Relaxed surfaces of LiV3Sr6La2O16 (P-1)

Miller indices refer to the conventional cell with roughly a = 7.7 Å, b = 7.6 Å, c = 13.7 Å, alpha = 106.2°, beta = 106.4°, gamma = 90.0°. A slab's termination, or an adsorbate's site, needn't be the most stable one. Unless it was free, the lattice is the bulk crystal's, which may come from another functional.

A (001) slab (4 La, 2 Li, 32 O, 12 Sr and 6 V atoms), relaxed in r2SCAN+U:
56
Lattice="7.5943 0 0 -0.0056 7.6046 0 0 0 26.4769" pbc="T T F"
O 2.838 4.757 6.453
O 2.839 0.954 6.812
O 6.652 0.954 6.766
O 6.633 4.757 6.869
Sr 1.155 2.971 7.004
Sr 4.523 2.967 6.956
Sr 1.153 6.543 6.956
Sr 4.521 6.54 7.005
V 6.638 0.953 8.483
V 6.629 4.748 8.653
O 0.9 0.94 8.817
V 2.846 0.959 8.797
O 4.785 0.974 8.799
O 2.859 2.795 8.848
O 6.631 2.866 8.753
O 4.824 4.732 8.843
O 0.847 4.775 8.841
O 6.63 6.646 8.756
O 2.824 6.722 8.852
Li 2.841 4.753 8.992
Sr 0.948 2.868 10.635
La 4.725 2.878 10.627
La 0.943 6.63 10.583
Sr 4.73 6.647 10.637
O 6.626 4.75 10.801
O 2.865 0.967 10.854
O 6.618 0.961 11.012
O 2.852 4.744 11.122
O 0.914 6.67 12.86
O 4.751 2.851 12.971
O 0.922 2.843 13.131
O 4.748 6.664 13.18
Sr 2.837 0.942 13.348
Sr 6.643 4.768 13.346
La 6.652 0.926 13.356
La 2.836 4.779 13.4
Li 0.936 6.659 14.989
O 0.923 1.014 15.135
O 0.954 4.691 15.133
O 2.931 6.639 15.14
O 6.547 6.68 15.143
O 4.747 0.942 15.23
V 0.937 2.85 15.186
O 6.592 2.836 15.181
O 2.883 2.867 15.171
O 4.742 4.767 15.229
V 4.742 6.666 15.333
V 4.74 2.856 15.5
Sr 2.627 0.838 16.979
Sr 6.854 0.841 17.027
Sr 2.624 4.87 17.027
Sr 6.85 4.872 16.979
O 4.737 6.658 17.116
O 0.942 2.854 17.171
O 4.729 2.853 17.217
O 0.94 6.656 17.534

A (001) slab with H added as an adsorbate (1 H, 4 La, 2 Li, 32 O, 12 Sr and 6 V atoms, net moment 1 μB), relaxed in r2SCAN+U with the first 20 atoms held:
57
Lattice="7.5943 0 0 -0.0056 7.6046 0 0 0 26.4769" pbc="T T F"
O 2.838 4.757 6.453
O 2.839 0.954 6.812
O 6.652 0.954 6.766
O 6.633 4.757 6.869
Sr 1.155 2.971 7.004
Sr 4.523 2.967 6.956
Sr 1.153 6.543 6.956
Sr 4.521 6.54 7.005
V 6.638 0.953 8.483
V 6.629 4.748 8.653
O 0.9 0.94 8.817
V 2.846 0.959 8.797
O 4.785 0.974 8.799
O 2.859 2.795 8.848
O 6.631 2.866 8.753
O 4.824 4.732 8.843
O 0.847 4.775 8.841
O 6.63 6.646 8.756
O 2.824 6.722 8.852
Li 2.841 4.753 8.992
Sr 0.948 2.868 10.623
La 4.732 2.873 10.626
La 0.948 6.627 10.609
Sr 4.732 6.644 10.619
O 6.638 4.751 10.809
O 2.853 0.964 10.858
O 6.614 0.972 11.024
O 2.825 4.773 11.139
O 4.737 2.877 12.92
O 0.892 6.7 12.9
O 0.933 2.844 13.14
O 4.76 6.666 13.12
Sr 2.881 0.917 13.37
La 6.591 0.877 13.38
La 2.915 4.812 13.426
Sr 6.614 4.793 13.369
V 0.943 2.851 14.987
O 2.915 6.639 15.147
Li 0.939 6.663 15.107
O 4.755 0.991 15.207
O 6.618 2.837 15.173
O 2.873 2.872 15.179
O 4.75 4.727 15.226
O 6.577 6.685 15.159
O 0.938 1.084 15.311
O 0.961 4.629 15.295
V 4.75 6.665 15.3
V 4.75 2.855 15.551
Sr 2.715 0.783 17.029
Sr 6.783 4.932 17.027
Sr 6.784 0.782 17.076
Sr 2.71 4.933 17.075
O 4.743 6.667 17.214
O 4.751 2.851 17.272
O 0.949 6.657 17.573
O 0.95 2.867 17.757
H 0.943 2.862 18.72

A (001) slab with H added as an adsorbate (1 H, 4 La, 2 Li, 32 O, 12 Sr and 6 V atoms, net moment 1 μB), relaxed in r2SCAN+U with the first 20 atoms held:
57
Lattice="7.5943 0 0 -0.0056 7.6046 0 0 0 26.4769" pbc="T T F"
O 2.838 4.757 6.453
O 2.839 0.954 6.812
O 6.652 0.954 6.766
O 6.633 4.757 6.869
Sr 1.155 2.971 7.004
Sr 4.523 2.967 6.956
Sr 1.153 6.543 6.956
Sr 4.521 6.54 7.005
V 6.638 0.953 8.483
V 6.629 4.748 8.653
O 0.9 0.94 8.817
V 2.846 0.959 8.797
O 4.785 0.974 8.799
O 2.859 2.795 8.848
O 6.631 2.866 8.753
O 4.824 4.732 8.843
O 0.847 4.775 8.841
O 6.63 6.646 8.756
O 2.824 6.722 8.852
Li 2.841 4.753 8.992
Sr 0.948 2.867 10.617
La 4.734 2.869 10.622
La 0.947 6.626 10.607
Sr 4.73 6.642 10.62
O 6.632 4.753 10.809
O 2.862 0.957 10.859
O 6.615 0.985 11.018
O 2.817 4.768 11.136
O 4.724 2.871 12.93
O 0.875 6.696 12.894
O 0.927 2.838 13.119
O 4.754 6.652 13.136
Sr 2.802 0.968 13.367
La 6.72 1.003 13.373
La 2.793 4.669 13.418
Sr 6.684 4.723 13.366
V 4.743 6.653 14.98
Li 0.93 6.65 15.142
O 0.909 1.013 15.153
O 4.774 0.97 15.163
O 2.872 2.829 15.227
O 6.603 2.85 15.221
O 0.969 4.679 15.151
O 4.714 4.722 15.19
V 0.936 2.843 15.303
O 2.966 6.641 15.291
O 6.507 6.652 15.312
V 4.742 2.841 15.544
Sr 2.669 0.812 17.019
Sr 6.804 4.878 17.028
Sr 6.807 0.812 17.067
Sr 2.672 4.884 17.066
O 0.936 2.843 17.216
O 4.741 2.83 17.268
O 0.944 6.649 17.553
O 4.735 6.635 17.762
H 4.724 6.659 18.726

A (001) slab with H added as an adsorbate (1 H, 4 La, 2 Li, 32 O, 12 Sr and 6 V atoms, net moment 1 μB), relaxed in r2SCAN+U with the first 20 atoms held:
57
Lattice="7.5943 0 0 -0.0056 7.6046 0 0 0 26.4769" pbc="T T F"
O 2.838 4.757 6.453
O 2.839 0.954 6.812
O 6.652 0.954 6.766
O 6.633 4.757 6.869
Sr 1.155 2.971 7.004
Sr 4.523 2.967 6.956
Sr 1.153 6.543 6.956
Sr 4.521 6.54 7.005
V 6.638 0.953 8.483
V 6.629 4.748 8.653
O 0.9 0.94 8.817
V 2.846 0.959 8.797
O 4.785 0.974 8.799
O 2.859 2.795 8.848
O 6.631 2.866 8.753
O 4.824 4.732 8.843
O 0.847 4.775 8.841
O 6.63 6.646 8.756
O 2.824 6.722 8.852
Li 2.841 4.753 8.992
La 0.931 6.64 10.546
La 4.703 2.893 10.626
Sr 4.731 6.65 10.645
Sr 0.943 2.866 10.656
O 6.616 4.736 10.795
O 2.884 0.991 10.851
O 6.621 0.959 10.996
O 2.901 4.693 11.117
O 0.936 6.67 12.804
O 0.89 2.83 13.13
O 4.753 2.862 13.121
O 4.732 6.649 13.125
Sr 2.8 0.897 13.366
La 6.723 0.865 13.371
Sr 6.682 4.806 13.351
La 2.781 4.876 13.417
O 0.918 1.037 15.149
V 4.747 2.856 15.071
O 0.954 4.685 15.123
O 6.59 6.679 15.1
O 4.784 0.963 15.17
O 2.893 2.867 15.181
O 6.588 2.857 15.242
O 4.739 4.746 15.209
O 2.883 6.658 15.152
V 0.938 2.853 15.257
Li 0.939 6.681 15.258
V 4.753 6.661 15.29
Sr 6.802 4.911 16.948
Sr 2.712 0.848 16.988
Sr 6.763 0.844 17.032
Sr 2.65 4.925 17.002
O 4.72 6.637 17.146
O 0.961 2.88 17.172
O 4.738 2.617 17.451
O 0.923 6.653 17.468
H 4.701 3.141 18.257

A (001) slab with H added as an adsorbate (1 H, 4 La, 2 Li, 32 O, 12 Sr and 6 V atoms, net moment 1 μB), relaxed in r2SCAN+U with the first 20 atoms held:
57
Lattice="7.5943 0 0 -0.0056 7.6046 0 0 0 26.4769" pbc="T T F"
O 2.838 4.757 6.453
O 2.839 0.954 6.812
O 6.652 0.954 6.766
O 6.633 4.757 6.869
Sr 1.155 2.971 7.004
Sr 4.523 2.967 6.956
Sr 1.153 6.543 6.956
Sr 4.521 6.54 7.005
V 6.638 0.953 8.483
V 6.629 4.748 8.653
O 0.9 0.94 8.817
V 2.846 0.959 8.797
O 4.785 0.974 8.799
O 2.859 2.795 8.848
O 6.631 2.866 8.753
O 4.824 4.732 8.843
O 0.847 4.775 8.841
O 6.63 6.646 8.756
O 2.824 6.722 8.852
Li 2.841 4.753 8.992
La 0.926 6.643 10.544
La 4.703 2.897 10.616
Sr 0.942 2.866 10.664
Sr 4.73 6.649 10.655
O 6.617 4.734 10.8
O 2.878 0.988 10.853
O 6.643 0.944 11.007
O 2.906 4.683 11.13
O 0.934 6.657 12.809
O 0.906 2.842 13.146
O 4.767 2.839 13.086
O 4.747 6.666 13.12
La 6.729 0.832 13.386
Sr 2.789 0.89 13.373
Sr 6.69 4.819 13.371
La 2.76 4.877 13.435
V 4.744 2.852 14.977
O 4.763 0.925 15.204
O 0.919 1.017 15.151
O 2.885 2.862 15.22
O 0.956 4.692 15.158
O 4.723 4.787 15.19
O 2.913 6.659 15.162
O 6.567 6.667 15.151
O 6.589 2.849 15.261
V 0.935 2.852 15.261
Li 0.939 6.662 15.381
V 4.743 6.662 15.356
Sr 2.702 0.885 17.003
Sr 6.787 0.872 17.046
Sr 2.691 4.841 17.05
Sr 6.778 4.841 17.001
O 0.947 2.853 17.2
O 4.745 6.66 17.164
O 0.939 6.657 17.464
O 4.7 2.861 17.677
H 4.714 2.884 18.639

A (001) slab with H added as an adsorbate (1 H, 4 La, 2 Li, 32 O, 12 Sr and 6 V atoms, net moment 1 μB), relaxed in r2SCAN+U with the first 20 atoms held:
57
Lattice="7.5943 0 0 -0.0056 7.6046 0 0 0 26.4769" pbc="T T F"
O 2.838 4.757 6.453
O 2.839 0.954 6.812
O 6.652 0.954 6.766
O 6.633 4.757 6.869
Sr 1.155 2.971 7.004
Sr 4.523 2.967 6.956
Sr 1.153 6.543 6.956
Sr 4.521 6.54 7.005
V 6.638 0.953 8.483
V 6.629 4.748 8.653
O 0.9 0.94 8.817
V 2.846 0.959 8.797
O 4.785 0.974 8.799
O 2.859 2.795 8.848
O 6.631 2.866 8.753
O 4.824 4.732 8.843
O 0.847 4.775 8.841
O 6.63 6.646 8.756
O 2.824 6.722 8.852
Li 2.841 4.753 8.992
Sr 0.947 2.867 10.638
La 4.724 2.88 10.629
La 0.942 6.632 10.578
Sr 4.73 6.645 10.638
O 6.629 4.748 10.801
O 2.861 0.968 10.852
O 6.626 0.965 11.013
O 2.856 4.737 11.122
O 0.919 6.667 12.863
O 4.756 2.849 12.976
O 0.924 2.843 13.15
O 4.752 6.665 13.15
Sr 6.65 4.765 13.347
Sr 2.833 0.94 13.35
La 6.659 0.935 13.361
La 2.824 4.772 13.403
Li 0.937 6.659 14.872
O 0.923 1.003 15.187
O 4.757 0.983 15.189
V 0.939 2.848 15.231
O 6.608 2.841 15.192
O 2.872 2.859 15.182
O 0.958 4.698 15.185
O 4.732 4.724 15.188
O 2.894 6.639 15.184
V 4.744 6.659 15.232
O 6.586 6.675 15.189
V 4.742 2.852 15.428
Sr 2.773 0.88 16.933
Sr 6.71 4.824 16.934
Sr 6.703 0.889 16.974
Sr 2.779 4.815 16.975
O 0.945 2.852 17.199
O 4.736 2.854 17.193
O 4.737 6.656 17.2
O 0.941 6.652 17.864
H 0.937 6.652 18.827

A (001) slab (4 La, 2 Li, 32 O, 12 Sr and 6 V atoms), relaxed in r2SCAN+U with the first 20 atoms held:
56
Lattice="7.5943 0 0 -0.0056 7.6046 0 0 0 26.4769" pbc="T T F"
O 2.838 4.757 6.453
O 2.839 0.954 6.812
O 6.652 0.954 6.766
O 6.633 4.757 6.869
Sr 1.155 2.971 7.004
Sr 4.523 2.967 6.956
Sr 1.153 6.543 6.956
Sr 4.521 6.54 7.005
V 6.638 0.953 8.483
V 6.629 4.748 8.653
O 0.9 0.94 8.817
V 2.846 0.959 8.797
O 4.785 0.974 8.799
O 2.859 2.795 8.848
O 6.631 2.866 8.753
O 4.824 4.732 8.843
O 0.847 4.775 8.841
O 6.63 6.646 8.756
O 2.824 6.722 8.852
Li 2.841 4.753 8.992
Sr 0.946 2.868 10.637
La 4.725 2.879 10.628
La 0.942 6.632 10.583
Sr 4.729 6.646 10.636
O 6.629 4.744 10.802
O 2.858 0.97 10.853
O 6.629 0.971 11.014
O 2.847 4.734 11.123
O 0.913 6.672 12.86
O 4.753 2.853 12.97
O 4.751 6.666 13.132
O 0.926 2.847 13.183
Sr 2.829 0.947 13.349
Sr 6.647 4.762 13.346
La 6.664 0.94 13.358
La 2.816 4.761 13.4
Li 0.935 6.658 14.992
O 0.918 1.041 15.142
O 0.957 4.663 15.142
O 2.901 6.642 15.131
O 6.574 6.675 15.137
O 4.76 0.998 15.177
O 6.647 2.849 15.231
O 2.828 2.851 15.221
O 4.724 4.712 15.18
V 4.741 6.66 15.188
V 0.934 2.849 15.329
V 4.739 2.852 15.501
Sr 2.725 0.737 16.979
Sr 6.752 0.737 17.028
Sr 2.725 4.97 17.027
Sr 6.751 4.97 16.98
O 0.943 2.852 17.114
O 4.733 2.857 17.217
O 4.735 6.659 17.172
O 0.94 6.655 17.53
